Relaxed point defects in LaTl3O6 (Ia-3)

Each is one defect in a periodic cell, named by the atoms that it adds and removes. Nearby atoms may have rearranged, and its site needn't be the most stable one. Unless it was free, the lattice is the bulk crystal's, which may come from another functional.

O in place of one Tl atom (La8O49Tl23, charge +1, atomic moments summing to 1.8 μB), loosely relaxed in r2SCAN:
80
Lattice="0 0 -10.8223 0 10.8223 0 10.8223 0 0" pbc="T T T"
Tl 2.667 5.123 -10.785
Tl 8.108 5.766 -10.817
Tl 5.378 2.8 -10.551
Tl 0.052 8.086 -10.498
O 3.74 1.421 -10.07
O 4.075 9.049 -9.781
O 9.573 1.584 -9.655
O 6.991 4.103 -9.699
O 9.195 9.542 -9.676
O 1.146 3.75 -9.576
O 1.638 6.676 -9.577
O 6.571 6.994 -9.573
O 4.138 4.256 -9.202
O 9.588 6.537 -9.206
O 1.206 9.715 -9.209
O 6.641 0.821 -8.866
La 2.755 2.506 -8.205
O 5.866 0.014 -8.092
Tl 10.459 0 -8.122
La 8.175 2.776 -8.13
Tl 0.392 5.406 -8.124
Tl 5.679 5.408 -8.12
La 8.174 8.047 -8.117
La 2.755 8.312 -8.025
O 6.627 9.976 -7.358
O 1.197 1.111 -7.032
O 9.59 4.277 -7.04
O 4.142 6.563 -7.038
O 6.575 3.83 -6.67
O 1.637 4.144 -6.663
O 1.143 7.059 -6.669
O 9.182 1.273 -6.573
O 9.574 9.232 -6.589
O 4.074 1.781 -6.452
O 6.994 6.716 -6.547
O 3.718 9.385 -6.145
Tl 0.045 2.733 -5.742
Tl 5.378 8.017 -5.689
Tl 2.666 5.699 -5.46
Tl 8.106 5.054 -5.427
Tl 2.752 0.38 -5.339
Tl 8.276 10.594 -5.275
Tl 5.373 2.762 -5.057
Tl 10.818 8.099 -5.092
O 6.676 9.223 -4.399
O 9.206 6.608 -4.325
O 1.537 9.644 -4.261
O 7.072 1.25 -4.17
O 1.169 1.647 -4.179
O 9.653 3.767 -4.159
O 3.693 4.179 -4.244
O 4.261 6.947 -4.142
O 6.587 4.283 -3.827
O 1.224 6.551 -3.826
O 4.243 1.203 -3.66
O 9.595 9.619 -3.697
La 8.053 8.017 -2.788
La 2.706 8.135 -2.777
Tl 5.8 0.001 -2.707
La 2.695 2.69 -2.651
Tl 4.99 5.407 -2.708
Tl 10.502 5.414 -2.711
Tl 0.331 10.821 -2.706
La 8.054 2.802 -2.633
O 4.243 9.621 -1.752
O 9.597 1.202 -1.717
O 1.221 4.276 -1.59
O 6.59 6.533 -1.594
O 4.254 3.863 -1.277
O 9.656 7.063 -1.262
O 1.545 1.175 -1.155
O 3.697 6.645 -1.179
O 1.181 9.17 -1.238
O 7.071 9.565 -1.246
O 9.207 4.215 -1.099
O 6.68 1.592 -1.015
Tl 5.372 8.061 -0.36
Tl 10.821 2.717 -0.331
Tl 8.279 0.221 -0.145
Tl 2.754 10.447 -0.075

O in place of one Tl atom (La8O49Tl23, charge +3, atomic moments summing to 1.7 μB), loosely relaxed in r2SCAN:
80
Lattice="0 0 -10.8223 0 10.8223 0 10.8223 0 0" pbc="T T T"
O 2.944 1.615 -10.789
Tl 2.662 5.186 -10.781
Tl 8.159 5.786 -10.791
Tl 5.599 3.021 -10.622
Tl 0.049 8.129 -10.452
O 4.159 8.993 -9.66
O 9.25 9.647 -9.689
O 6.449 1.239 -9.634
O 9.545 1.689 -9.578
O 7.168 4.239 -9.569
O 1.657 6.749 -9.576
O 6.53 7.006 -9.601
O 1.159 3.887 -9.524
O 4.195 4.186 -9.207
O 1.251 9.66 -9.175
O 9.583 6.638 -9.147
La 2.725 2.55 -8.286
Tl 10.483 0.034 -8.152
La 8.069 8.164 -8.241
Tl 0.283 5.395 -8.093
Tl 5.735 5.401 -8.126
La 7.925 2.536 -8.023
La 2.757 8.151 -7.999
O 5.23 10.392 -7.333
O 6.475 9.956 -7.223
O 9.52 4.143 -7.117
O 1.2 1.149 -7.049
O 4.219 6.544 -6.965
O 1.657 4.084 -6.686
O 1.15 6.965 -6.659
O 6.496 3.821 -6.625
O 7.158 6.654 -6.642
O 9.528 9.186 -6.646
O 9.22 1.208 -6.544
O 4.345 9.658 -6.519
O 3.963 1.841 -6.421
Tl 0.057 2.699 -5.798
Tl 5.603 7.719 -5.557
Tl 8.164 5.006 -5.474
Tl 2.645 5.574 -5.4
Tl 2.728 0.493 -5.31
Tl 8.287 10.489 -5.282
Tl 10.759 8.005 -5.177
Tl 5.318 2.786 -4.995
O 1.782 9.585 -4.538
O 9.143 6.577 -4.27
O 6.692 9.119 -4.317
O 7.059 1.153 -4.249
O 9.77 3.783 -4.242
O 3.659 4.144 -4.081
O 4.215 6.942 -4.146
O 1.157 1.634 -4.004
O 1.189 6.55 -3.851
O 6.631 4.223 -3.813
O 9.717 9.536 -3.797
O 4.239 1.189 -3.632
La 8.228 2.678 -2.829
La 2.654 8.107 -2.809
Tl 0.349 10.803 -2.806
Tl 5.065 5.412 -2.701
Tl 10.526 5.39 -2.723
La 8.17 8.061 -2.662
Tl 5.791 10.782 -2.732
La 2.751 2.605 -2.402
O 4.206 9.603 -1.711
O 9.746 1.202 -1.633
O 1.216 4.26 -1.554
O 6.617 6.578 -1.612
O 6.685 1.717 -1.253
O 1.129 9.324 -1.318
O 4.327 3.93 -1.225
O 9.119 4.229 -1.213
O 3.683 6.68 -1.188
O 9.756 7.034 -1.183
O 7.078 9.656 -1.234
O 1.56 1.348 -0.568
Tl 5.384 8.057 -0.377
Tl 10.672 2.924 -0.202
Tl 8.242 0.349 -0.114
Tl 2.778 10.155 -0.014

O in place of one Tl atom (La8O49Tl23, charge -1), loosely relaxed in r2SCAN:
80
Lattice="0 0 -10.8223 0 10.8223 0 10.8223 0 0" pbc="T T T"
Tl 2.758 5.09 -10.801
Tl 8.168 5.693 -10.797
Tl 5.503 2.73 -10.552
O 3.461 1.691 -10.516
Tl 0.003 8.11 -10.517
O 1.625 6.645 -9.71
O 9.256 9.617 -9.705
O 1.208 3.766 -9.572
O 7.108 4.229 -9.601
O 6.45 7.107 -9.573
O 9.712 1.669 -9.523
O 6.676 1.259 -9.423
O 1.27 9.639 -9.256
O 9.59 6.546 -9.172
O 4.187 9.552 -9.23
O 4.185 4.264 -9.123
La 2.848 2.466 -8.293
Tl 0.322 5.287 -8.16
La 8.086 8.189 -8.177
Tl 5.754 5.376 -8.075
La 2.611 7.99 -8.081
O 4.389 10.402 -8.058
Tl 10.507 10.815 -8.127
La 8.001 2.536 -8.002
O 1.234 1.143 -7.096
O 9.589 4.155 -7.061
O 4.202 6.605 -6.992
O 3.837 9.733 -6.863
O 9.814 9.111 -6.753
O 6.797 9.482 -6.757
O 1.709 4.09 -6.693
O 6.529 3.76 -6.622
O 7.102 6.567 -6.637
O 1.169 6.88 -6.634
O 9.256 1.175 -6.487
O 3.972 1.901 -6.345
Tl 0.094 2.706 -5.774
Tl 5.503 8.062 -5.731
Tl 8.171 5.053 -5.46
Tl 2.678 0.46 -5.361
Tl 2.715 5.589 -5.404
Tl 8.117 10.46 -5.369
Tl 0.017 8.047 -5.142
Tl 5.354 2.758 -4.977
O 1.745 9.555 -4.464
O 6.996 1.235 -4.338
O 9.208 6.653 -4.271
O 9.732 3.828 -4.22
O 4.268 7.007 -4.227
O 1.162 1.687 -4.089
O 3.698 4.157 -4.045
O 6.462 9.107 -3.953
O 9.632 9.649 -3.856
O 6.627 4.285 -3.833
O 1.26 6.578 -3.785
O 4.126 1.001 -3.613
Tl 0.244 0.026 -2.763
La 8.13 2.685 -2.811
La 2.737 8.177 -2.762
Tl 10.568 5.362 -2.718
Tl 5.095 5.475 -2.708
La 8.167 8.091 -2.659
Tl 5.762 10.778 -2.642
La 2.877 2.544 -2.346
O 9.409 1.087 -1.633
O 1.299 4.221 -1.596
O 6.708 6.518 -1.602
O 6.478 1.689 -1.442
O 4.18 9.594 -1.357
O 1.116 9.157 -1.328
O 1.317 1.146 -1.223
O 4.401 3.989 -1.174
O 9.231 4.133 -1.198
O 9.701 6.957 -1.206
O 3.761 6.753 -1.115
O 7.06 9.565 -1.097
Tl 10.771 2.73 -0.298
Tl 5.438 8.113 -0.311
Tl 8.092 0.387 -0.011
Tl 2.594 10.531 -0.003

O in place of one Tl atom (La8O49Tl23, charge -3), relaxed in r2SCAN:
80
Lattice="0 0 -10.8223 0 10.8223 0 10.8223 0 0" pbc="T T T"
Tl 2.762 5.163 -10.762
Tl 8.213 5.709 -10.765
Tl 5.519 2.697 -10.521
Tl 0.119 8.041 -10.452
O 3.694 1.04 -9.933
O 3.947 8.717 -9.919
O 9.241 9.632 -9.739
O 1.262 3.807 -9.609
O 7.142 4.21 -9.612
O 6.607 7.009 -9.622
O 9.763 1.684 -9.501
O 1.743 6.684 -9.525
O 6.73 1.286 -9.403
O 4.273 4.171 -9.173
O 1.197 9.61 -9.236
O 9.648 6.611 -9.137
O 3.816 0.444 -8.579
La 2.815 2.513 -8.176
La 8.049 8.245 -8.223
Tl 5.786 5.423 -8.127
Tl 0.453 5.455 -8.101
Tl 10.509 10.819 -8.136
La 8.048 2.605 -8.023
La 2.896 8.537 -7.939
O 4.236 6.658 -7.152
O 9.661 4.22 -7.102
O 1.211 1.105 -6.999
O 6.701 9.578 -6.855
O 1.703 4.19 -6.655
O 1.295 7.108 -6.675
O 9.744 9.148 -6.723
O 6.569 3.817 -6.605
O 7.156 6.619 -6.616
O 9.21 1.2 -6.508
O 3.918 1.971 -6.224
Tl 0.069 2.729 -5.815
Tl 5.541 8.124 -5.704
O 3.548 9.231 -5.705
Tl 8.197 5.099 -5.47
Tl 2.813 5.738 -5.533
Tl 8.092 10.447 -5.4
Tl 2.73 0.406 -5.289
Tl 0.002 8.108 -5.139
Tl 5.394 2.775 -4.962
O 7.01 1.254 -4.327
O 9.711 3.892 -4.252
O 4.456 6.867 -4.279
O 3.696 4.212 -4.159
O 9.226 6.695 -4.241
O 1.385 9.751 -4.218
O 1.065 1.754 -4.115
O 6.558 9.158 -3.992
O 1.286 6.615 -3.859
O 6.65 4.232 -3.762
O 9.468 9.72 -3.797
O 4.15 1.152 -3.545
La 2.885 8.245 -3.136
La 8.229 2.663 -2.82
Tl 5.795 0.009 -2.677
Tl 5.063 5.349 -2.684
Tl 10.568 5.455 -2.73
Tl 0.269 10.82 -2.666
La 2.666 2.701 -2.632
La 8.165 8.139 -2.602
O 4.218 9.573 -1.772
O 9.568 1.122 -1.565
O 1.223 4.311 -1.59
O 6.657 6.517 -1.612
O 6.614 1.685 -1.396
O 3.682 6.582 -1.388
O 1.164 9.03 -1.375
O 9.203 4.128 -1.181
O 9.726 6.969 -1.175
O 1.558 1.163 -1.129
O 4.264 3.752 -1.135
O 7.029 9.576 -1.074
Tl 5.375 7.97 -0.442
Tl 0.022 2.738 -0.275
Tl 2.669 10.219 -0.185
Tl 8.105 0.371 -0.003

O in place of one Tl atom (La8O49Tl23, charge -5), loosely relaxed in r2SCAN:
80
Lattice="0 0 -10.8223 0 10.8223 0 10.8223 0 0" pbc="T T T"
Tl 8.215 5.738 -10.778
Tl 2.814 5.153 -10.737
O 3.515 1.557 -10.558
Tl 5.49 2.684 -10.497
Tl 0.164 8.064 -10.522
O 4.031 8.951 -9.81
O 7.148 4.216 -9.654
O 9.171 9.66 -9.733
O 9.755 1.707 -9.571
O 1.272 3.808 -9.586
O 1.765 6.69 -9.551
O 6.554 7.022 -9.589
O 6.722 1.271 -9.362
O 1.133 9.6 -9.305
O 9.653 6.592 -9.198
O 4.246 4.156 -9.14
La 2.822 2.295 -8.3
La 8.076 8.234 -8.226
Tl 10.505 0.015 -8.145
La 8.139 2.647 -8.05
Tl 0.499 5.435 -8.117
Tl 5.78 5.39 -8.123
La 2.854 8.485 -7.862
O 2.949 10.758 -7.648
O 0.939 1.449 -7.099
O 9.669 4.311 -7.055
O 4.259 6.582 -7.094
O 6.7 9.564 -6.886
O 9.786 9.143 -6.785
O 1.781 4.18 -6.687
O 6.661 3.851 -6.631
O 7.17 6.657 -6.588
O 1.26 7.04 -6.649
O 9.075 1.192 -6.521
O 4.094 2.121 -6.425
Tl 0.135 2.831 -5.701
Tl 5.557 8.054 -5.705
Tl 2.832 0.371 -5.522
Tl 8.219 5.121 -5.457
Tl 2.865 5.61 -5.469
O 3.621 9.036 -5.455
Tl 8.051 10.453 -5.435
Tl 0.01 8.084 -5.159
Tl 5.398 2.831 -4.987
O 1.353 9.708 -4.357
O 6.988 1.254 -4.292
O 9.759 3.862 -4.193
O 4.461 6.75 -4.231
O 9.266 6.686 -4.223
O 1.256 1.726 -4.094
O 3.685 4.074 -4.014
O 6.588 9.095 -3.999
O 4.139 1.049 -3.759
O 6.693 4.279 -3.804
O 1.344 6.558 -3.831
O 9.446 9.727 -3.841
La 2.902 8.291 -3.157
Tl 0.268 0.013 -2.791
La 8.179 2.679 -2.786
Tl 10.682 5.414 -2.702
Tl 5.786 10.802 -2.738
Tl 5.08 5.382 -2.646
La 8.209 8.153 -2.591
La 2.887 2.463 -2.372
O 4.2 9.656 -1.751
O 9.418 1.049 -1.664
O 1.336 4.204 -1.597
O 6.719 6.533 -1.584
O 6.498 1.707 -1.428
O 1.254 9.087 -1.414
O 3.705 6.701 -1.3
O 1.321 1.103 -1.172
O 9.27 4.159 -1.203
O 9.799 6.975 -1.207
O 4.385 3.932 -1.136
O 7.002 9.555 -1.083
Tl 5.352 8.041 -0.389
Tl 0.036 2.754 -0.301
Tl 2.712 10.36 -0.093
Tl 8.069 0.382 -0.018

O in place of one Tl atom (La8O49Tl23, charge +2, atomic moments summing to 0.9 μB), loosely relaxed in r2SCAN:
80
Lattice="0 0 -10.8223 0 10.8223 0 10.8223 0 0" pbc="T T T"
O 2.939 1.588 -10.778
Tl 2.696 5.169 -10.757
Tl 8.153 5.764 -10.806
Tl 5.628 2.863 -10.626
Tl 0.022 8.148 -10.454
O 4.137 8.966 -9.669
O 9.215 9.701 -9.721
O 7.152 4.253 -9.599
O 1.652 6.75 -9.584
O 6.527 7.033 -9.614
O 9.557 1.737 -9.547
O 1.164 3.881 -9.521
O 6.477 1.319 -9.44
O 4.178 4.203 -9.201
O 9.575 6.658 -9.158
O 1.232 9.655 -9.175
La 2.763 2.561 -8.288
La 8.065 8.192 -8.27
Tl 10.476 0.081 -8.195
Tl 5.735 5.406 -8.169
Tl 0.29 5.401 -8.11
La 7.897 2.55 -7.988
La 2.748 8.142 -7.996
O 5.206 10.365 -7.31
O 6.444 9.915 -7.203
O 1.215 1.162 -7.058
O 9.542 4.188 -7.11
O 4.224 6.547 -6.965
O 1.692 4.092 -6.684
O 7.171 6.678 -6.662
O 1.142 6.968 -6.657
O 9.526 9.189 -6.66
O 6.479 3.876 -6.614
O 9.255 1.217 -6.546
O 4.317 9.634 -6.5
O 3.948 1.849 -6.399
Tl 0.076 2.711 -5.811
Tl 8.177 5.034 -5.476
Tl 5.618 7.698 -5.55
Tl 2.665 5.57 -5.391
Tl 2.715 0.496 -5.298
Tl 8.292 10.482 -5.31
Tl 10.753 8.009 -5.178
Tl 5.327 2.79 -4.998
O 1.783 9.58 -4.531
O 7.051 1.162 -4.368
O 9.802 3.812 -4.267
O 9.144 6.603 -4.257
O 6.699 9.109 -4.309
O 3.666 4.135 -4.053
O 4.235 6.923 -4.132
O 1.157 1.633 -3.977
O 1.197 6.545 -3.851
O 6.652 4.219 -3.816
O 9.719 9.55 -3.806
O 4.235 1.182 -3.637
La 8.249 2.632 -2.874
La 2.667 8.106 -2.822
Tl 0.326 10.817 -2.769
Tl 5.09 5.378 -2.675
Tl 10.538 5.378 -2.72
Tl 5.801 10.804 -2.73
La 8.178 8.091 -2.638
La 2.778 2.59 -2.38
O 4.181 9.61 -1.718
O 9.721 1.185 -1.592
O 6.636 6.571 -1.63
O 1.244 4.247 -1.549
O 6.676 1.669 -1.43
O 1.123 9.304 -1.326
O 4.387 3.88 -1.174
O 9.131 4.214 -1.246
O 3.695 6.652 -1.2
O 9.757 7.022 -1.182
O 7.03 9.621 -1.206
O 1.56 1.339 -0.569
Tl 5.382 8.058 -0.398
Tl 10.665 2.913 -0.204
Tl 8.061 0.435 -0.042
Tl 2.764 10.134 -0.016

O in place of one Tl atom (La8O49Tl23, charge -2, atomic moments summing to 0.9 μB), relaxed in r2SCAN:
80
Lattice="0 0 -10.8223 0 10.8223 0 10.8223 0 0" pbc="T T T"
Tl 8.085 0.402 -10.812
Tl 2.741 5.179 -10.795
Tl 8.22 5.726 -10.788
Tl 5.635 2.866 -10.586
Tl 0.069 8.054 -10.461
O 3.947 8.761 -9.903
O 3.662 0.921 -9.711
O 9.215 9.666 -9.731
O 1.277 3.78 -9.581
O 7.188 4.239 -9.593
O 6.605 7.027 -9.62
O 9.698 1.696 -9.511
O 1.708 6.666 -9.537
O 6.619 1.344 -9.414
O 1.183 9.6 -9.256
O 4.295 4.234 -9.227
O 9.63 6.62 -9.152
O 3.559 0.352 -8.5
La 8.058 8.256 -8.211
Tl 10.532 0.02 -8.147
La 2.88 2.709 -8.073
Tl 0.403 5.436 -8.113
Tl 5.815 5.46 -8.117
La 8.014 2.579 -7.986
La 2.819 8.398 -7.944
O 1.267 1.157 -7.05
O 9.642 4.208 -7.115
O 4.214 6.611 -7.147
O 6.697 9.605 -6.873
O 1.24 7.036 -6.661
O 9.767 9.154 -6.734
O 6.565 3.847 -6.605
O 1.693 4.182 -6.619
O 7.147 6.654 -6.594
O 9.25 1.192 -6.516
O 4.043 1.896 -6.272
Tl 0.063 2.714 -5.819
O 3.515 9.202 -5.752
Tl 5.521 8.142 -5.724
Tl 8.195 5.113 -5.468
Tl 2.789 5.728 -5.487
Tl 8.096 10.434 -5.411
Tl 2.746 0.401 -5.32
Tl 10.805 8.106 -5.129
Tl 5.418 2.772 -4.936
O 7.039 1.249 -4.331
O 9.74 3.906 -4.27
O 4.441 6.857 -4.292
O 3.703 4.18 -4.157
O 9.223 6.698 -4.233
O 1.385 9.753 -4.233
O 1.095 1.746 -4.125
O 6.532 9.144 -4.002
O 6.679 4.222 -3.75
O 1.285 6.608 -3.842
O 9.453 9.735 -3.802
O 4.165 1.136 -3.57
La 2.885 8.245 -3.155
La 8.295 2.644 -2.851
Tl 5.809 0.009 -2.684
Tl 5.077 5.362 -2.708
Tl 10.568 5.45 -2.72
Tl 0.283 10.817 -2.68
La 2.678 2.668 -2.614
La 8.151 8.15 -2.614
O 4.224 9.562 -1.776
O 9.665 1.155 -1.55
O 1.233 4.288 -1.573
O 6.65 6.524 -1.61
O 6.676 1.691 -1.402
O 3.683 6.593 -1.39
O 1.103 8.999 -1.422
O 4.297 3.759 -1.172
O 9.208 4.13 -1.192
O 9.713 6.969 -1.185
O 1.683 1.122 -1.056
O 7.03 9.604 -1.08
Tl 5.373 7.977 -0.433
Tl 0.028 2.733 -0.249
Tl 2.643 10.12 -0.236

O in place of one Tl atom (La8O49Tl23, charge -4, atomic moments summing to 0.8 μB), relaxed in r2SCAN:
80
Lattice="0 0 -10.8223 0 10.8223 0 10.8223 0 0" pbc="T T T"
Tl 2.792 5.186 -10.772
Tl 8.201 5.71 -10.764
O 3.533 1.633 -10.595
Tl 5.515 2.715 -10.524
Tl 0.135 8.068 -10.525
O 4.063 8.97 -9.761
O 9.197 9.64 -9.763
O 1.227 3.805 -9.592
O 7.157 4.174 -9.612
O 6.554 7 -9.611
O 9.718 1.685 -9.532
O 1.754 6.686 -9.545
O 6.698 1.248 -9.376
O 1.137 9.566 -9.269
O 4.253 4.216 -9.153
O 9.633 6.599 -9.182
La 2.85 2.434 -8.325
La 8.031 8.257 -8.249
Tl 10.487 10.809 -8.155
Tl 0.43 5.406 -8.127
Tl 5.791 5.408 -8.111
La 8.042 2.558 -7.996
O 3.005 0.017 -7.915
La 2.815 8.391 -7.894
O 1.153 1.201 -7.074
O 9.663 4.205 -7.065
O 4.238 6.599 -7.079
O 6.708 9.586 -6.866
O 1.755 4.126 -6.693
O 9.732 9.135 -6.748
O 6.621 3.846 -6.614
O 7.159 6.655 -6.617
O 1.219 7 -6.648
O 9.244 1.195 -6.482
O 4.091 1.999 -6.413
Tl 0.151 2.74 -5.743
Tl 5.535 8.085 -5.708
O 3.574 9.128 -5.574
Tl 2.825 0.404 -5.453
Tl 8.222 5.108 -5.477
Tl 2.799 5.618 -5.453
Tl 8.099 10.426 -5.41
Tl 10.818 8.092 -5.138
Tl 5.371 2.825 -4.967
O 7.035 1.246 -4.325
O 1.357 9.729 -4.33
O 9.783 3.853 -4.208
O 9.251 6.663 -4.243
O 4.418 6.817 -4.237
O 1.281 1.729 -4.123
O 3.681 4.102 -4.047
O 6.585 9.103 -4.014
O 6.682 4.296 -3.811
O 1.335 6.595 -3.821
O 9.473 9.687 -3.809
O 4.205 1.115 -3.691
La 2.888 8.324 -3.121
La 8.19 2.704 -2.825
Tl 5.074 5.417 -2.681
Tl 10.661 5.406 -2.717
Tl 0.276 10.82 -2.742
Tl 5.821 10.811 -2.717
La 8.186 8.108 -2.592
La 2.881 2.492 -2.326
O 4.203 9.681 -1.722
O 9.469 1.108 -1.649
O 1.329 4.221 -1.6
O 6.696 6.525 -1.584
O 6.565 1.71 -1.407
O 1.259 9.092 -1.373
O 3.7 6.738 -1.304
O 4.395 3.974 -1.161
O 9.249 4.155 -1.185
O 9.79 6.962 -1.213
O 1.342 1.099 -1.144
O 7.017 9.571 -1.098
Tl 5.341 8.053 -0.398
Tl 10.818 2.734 -0.297
Tl 8.084 0.405 -0.028
Tl 2.733 10.394 -0.024

La in place of one O atom (La9O47Tl24, charge +6, atomic moments summing to 0.9 μB), relaxed in r2SCAN:
80
Lattice="0 0 -10.8223 0 10.8223 0 10.8223 0 0" pbc="T T T"
Tl 8.114 5.912 -10.768
Tl 5.45 2.767 -10.495
Tl 0.043 8.243 -10.476
O 1.786 6.945 -9.75
O 4.291 9.128 -9.787
O 1.084 4.148 -9.686
O 6.758 7.453 -9.653
O 9.912 1.771 -9.566
O 6.866 4.41 -9.505
O 9.094 9.6 -9.507
Tl 6.552 9.681 -9.53
O 4.019 0.885 -9.279
O 9.714 6.547 -9.249
O 1.197 9.807 -9.157
O 6.951 0.971 -9.088
La 2.114 2.33 -8.725
O 4.331 3.157 -8.702
La 8.292 2.884 -8.188
Tl 0.464 5.517 -8.078
La 2.76 8.33 -8.024
Tl 10.338 10.762 -7.991
Tl 5.502 5.033 -7.903
La 8.335 7.648 -7.786
La 5.334 0.786 -7.321
O 4.103 6.457 -7.233
O 6.574 9.45 -7.205
O 9.548 4.437 -6.987
O 1.09 1.219 -6.917
O 6.272 3.024 -6.748
O 1.689 4.069 -6.697
O 1.188 7.068 -6.69
O 9.084 1.256 -6.569
O 6.885 6.263 -6.515
O 9.597 9.164 -6.528
O 3.798 9.974 -6.52
Tl 5.467 8.037 -5.818
Tl 0.047 2.818 -5.674
Tl 2.63 5.661 -5.467
Tl 2.427 0.375 -5.363
Tl 8.252 5.103 -5.278
Tl 8.152 10.517 -5.326
Tl 10.767 8.037 -5.064
Tl 5.382 2.934 -4.821
O 4.19 7.034 -4.41
O 1.382 9.587 -4.396
O 6.572 9.216 -4.281
O 9.156 6.749 -4.165
O 6.969 1.233 -4.123
O 4.119 1.275 -4.129
O 9.732 3.844 -4.137
O 3.693 4.218 -4.078
O 1.133 1.635 -3.981
O 6.664 4.4 -3.811
O 1.243 6.621 -3.837
O 9.418 9.741 -3.665
La 2.741 8.326 -2.976
Tl 5.746 0.066 -2.766
Tl 4.965 5.473 -2.758
Tl 0.221 10.796 -2.793
La 8.111 2.812 -2.678
Tl 10.498 5.59 -2.667
La 8.017 8.215 -2.598
La 2.743 2.613 -2.478
O 1.168 4.275 -1.757
O 4.209 9.838 -1.764
O 9.773 1.37 -1.659
O 6.481 6.576 -1.602
O 3.549 6.728 -1.46
O 1.203 9.447 -1.303
O 6.548 1.826 -1.164
O 9.696 7.207 -1.213
O 9.073 4.349 -1.115
O 4.124 4.023 -1.004
O 7.103 9.818 -0.959
Tl 5.128 7.826 -0.458
O 1.982 1.689 -0.373
Tl 10.767 2.982 -0.405
Tl 2.487 5.312 -0.166
Tl 8.541 0.493 -0.092
Tl 2.732 10.483 -0.03

Tl in place of one O atom (La8O47Tl25, charge +3), loosely relaxed in r2SCAN:
80
Lattice="0 0 -10.8223 0 10.8223 0 10.8223 0 0" pbc="T T T"
Tl 2.656 5.068 -10.82
Tl 2.614 10.419 -10.75
Tl 5.486 2.83 -10.548
Tl 10.778 8.08 -10.457
O 7.105 4.283 -9.828
O 3.887 1.16 -9.67
O 9.813 1.718 -9.686
O 1.256 3.802 -9.599
O 9.218 9.692 -9.624
O 1.663 6.685 -9.546
O 6.603 7.146 -9.529
O 4.212 9.022 -9.506
O 6.826 1.276 -9.372
O 4.266 4.211 -9.194
O 9.6 6.676 -9.176
O 1.247 9.709 -9.139
Tl 5.395 10.62 -8.773
La 8.281 2.881 -8.282
Tl 10.521 0.118 -8.21
La 2.724 2.682 -8.232
Tl 5.761 5.546 -8.25
Tl 0.416 5.47 -8.148
La 8.163 8.232 -8.03
La 2.645 8.219 -7.915
O 1.327 1.196 -7.053
O 9.707 4.377 -7.088
O 6.592 9.906 -7.092
O 4.208 6.602 -7.016
O 6.685 4.033 -6.886
O 9.337 1.377 -6.695
O 1.741 4.114 -6.596
O 7.138 6.802 -6.471
O 1.151 6.98 -6.528
O 9.778 9.288 -6.541
O 3.755 9.827 -6.399
Tl 0.075 2.827 -5.752
Tl 5.387 7.855 -5.656
Tl 5.447 0.294 -5.563
Tl 8.195 5.124 -5.49
Tl 5.319 3.117 -5.407
Tl 2.228 0.146 -5.343
Tl 2.597 5.683 -5.329
Tl 8.626 10.673 -5.292
Tl 10.732 7.953 -4.977
O 7.191 1.057 -4.276
O 9.621 3.797 -4.265
O 6.247 9.267 -4.263
O 3.679 4.096 -4.235
O 9.164 6.631 -4.198
O 1.378 9.412 -4.16
O 1.03 1.55 -4.141
O 4.154 6.872 -4.117
O 6.568 4.321 -3.964
O 4.044 0.673 -3.774
O 1.193 6.471 -3.659
O 9.493 9.613 -3.579
La 8.017 2.776 -2.795
La 7.893 8.079 -2.789
La 2.786 2.499 -2.713
Tl 5.001 5.322 -2.668
Tl 10.476 5.374 -2.651
La 2.697 8.107 -2.681
Tl 0.239 10.72 -2.528
Tl 5.648 10.767 -2.403
O 9.518 1.224 -1.683
O 1.28 4.097 -1.659
O 6.528 6.514 -1.602
O 4.11 9.558 -1.395
O 6.466 1.684 -1.334
O 4.213 3.76 -1.257
O 9.227 4.207 -1.253
O 1.59 1.112 -1.153
O 9.515 7.109 -1.248
O 1.102 9.09 -1.153
O 3.679 6.579 -1.121
O 7.002 9.578 -1.083
Tl 0.036 2.746 -0.438
Tl 5.327 7.942 -0.298
Tl 8.245 0.356 -0.11
Tl 8.172 5.834 -0.041

Tl in place of one O atom (La8O47Tl25, charge +5), loosely relaxed in r2SCAN:
80
Lattice="0 0 -10.8223 0 10.8223 0 10.8223 0 0" pbc="T T T"
Tl 2.645 5.119 -10.789
Tl 8.194 5.781 -10.774
Tl 2.583 10.504 -10.807
Tl 5.438 2.845 -10.595
Tl 0.023 8.103 -10.398
O 3.859 1.232 -9.8
O 4.103 9.031 -9.751
O 6.678 7.222 -9.665
O 6.981 4.278 -9.597
O 1.686 6.729 -9.56
O 9.201 9.622 -9.61
O 6.746 1.192 -9.468
O 9.559 1.776 -9.491
O 1.304 3.719 -9.47
O 4.14 4.282 -9.264
O 9.632 6.564 -9.142
O 1.208 9.749 -9.135
Tl 5.274 10.61 -8.843
Tl 5.595 5.693 -8.501
Tl 10.449 0.148 -8.19
Tl 0.432 5.367 -8.153
La 2.972 2.595 -8.038
La 7.891 2.706 -8.025
La 8.22 8.141 -8.023
La 2.671 8.311 -7.944
O 6.366 9.551 -7.259
O 1.153 1.344 -7.096
O 9.571 4.236 -7.087
O 4.25 6.675 -7.059
O 5.493 2.192 -6.967
O 3.63 10.416 -6.866
O 7.091 6.257 -6.738
O 1.752 4.145 -6.586
O 1.183 6.994 -6.614
O 9.168 1.357 -6.535
O 9.731 9.3 -6.546
Tl 0.03 2.844 -5.795
Tl 5.474 0.049 -5.7
Tl 5.682 7.585 -5.645
Tl 2.199 0.319 -5.397
Tl 8.47 5.21 -5.409
Tl 2.629 5.747 -5.372
Tl 8.602 10.639 -5.172
Tl 5.368 3.115 -5.096
Tl 0.026 8.05 -5.039
O 6.526 9.162 -4.441
O 6.972 1.101 -4.292
O 9.175 6.865 -4.265
O 1.553 9.464 -4.265
O 4.146 1.158 -4.208
O 9.797 3.944 -4.151
O 3.744 4.213 -4.187
O 4.212 6.961 -4.16
O 0.944 1.599 -4.115
O 6.722 4.387 -4.037
O 1.22 6.502 -3.715
O 9.608 9.71 -3.527
La 8.173 2.788 -2.773
La 2.656 2.652 -2.693
La 2.69 8.106 -2.666
La 8.031 8.16 -2.651
Tl 5.045 5.405 -2.64
Tl 0.298 0.005 -2.485
Tl 5.646 0.19 -2.496
Tl 10.544 5.481 -2.532
O 4.077 9.818 -1.726
O 9.531 1.267 -1.55
O 6.648 6.491 -1.644
O 1.26 4.216 -1.52
O 6.515 1.85 -1.408
O 4.222 3.8 -1.316
O 9.647 7.101 -1.199
O 1.139 9.197 -1.16
O 1.537 1.267 -1.105
O 9.202 4.218 -1.143
O 3.789 6.655 -1.108
O 6.935 9.679 -1.133
Tl 5.391 8.081 -0.449
Tl 10.808 2.796 -0.182
Tl 8.235 0.353 -0.058
